Relaxed surfaces of ZrZnIr2 (P4/mmm)

Miller indices refer to the conventional cell with roughly a = 4.2 Å, c = 3.6 Å. A slab's termination, or an adsorbate's site, needn't be the most stable one. Unless it was free, the lattice is the bulk crystal's, which may come from another functional.

A (111) slab (8 Ir, 4 Zn and 4 Zr atoms), relaxed in RPBE:
16
Lattice="5.5547 0 0 2.3355 5.0398 0 0 0 21.9019" pbc="T T F"
Zn 3.933 2.512 7.416
Zr 7.877 5.031 7.517
Ir 6.735 2.56 7.59
Ir 5.155 5.035 7.59
Zn 1.611 1.029 9.812
Ir 4.418 1.051 9.792
Ir 2.811 3.567 9.792
Zr 5.566 3.555 9.761
Zr 3.208 2.049 12.141
Ir 5.963 2.038 12.11
Ir 4.356 4.553 12.11
Zn 7.163 4.575 12.09
Ir 3.619 0.57 14.312
Ir 2.039 3.044 14.312
Zr 0.897 0.573 14.384
Zn 4.841 3.092 14.486

A (111) slab with CO added as an adsorbate (1 C, 8 Ir, 1 O, 4 Zn and 4 Zr atoms), relaxed in RPBE with the first 8 atoms held:
18
Lattice="5.5547 0 0 2.3355 5.0398 0 0 0 21.9019" pbc="T T F"
Zn 3.933 2.512 6.166
Ir 6.735 2.56 6.34
Ir 5.155 5.035 6.34
Zr 7.877 5.031 6.267
Ir 4.418 1.051 8.542
Ir 2.811 3.567 8.542
Zr 5.566 3.555 8.511
Zn 1.611 1.029 8.562
Zn 7.169 4.572 10.822
Zr 3.221 2.028 10.873
Ir 6.018 2.045 10.901
Ir 4.334 4.537 10.885
Zr 0.923 0.632 13.139
Ir 3.615 0.586 13.064
Zn 4.802 3.087 13.16
Ir 1.925 3.186 13.259
C 2.208 3.371 15.09
O 2.347 3.417 16.249
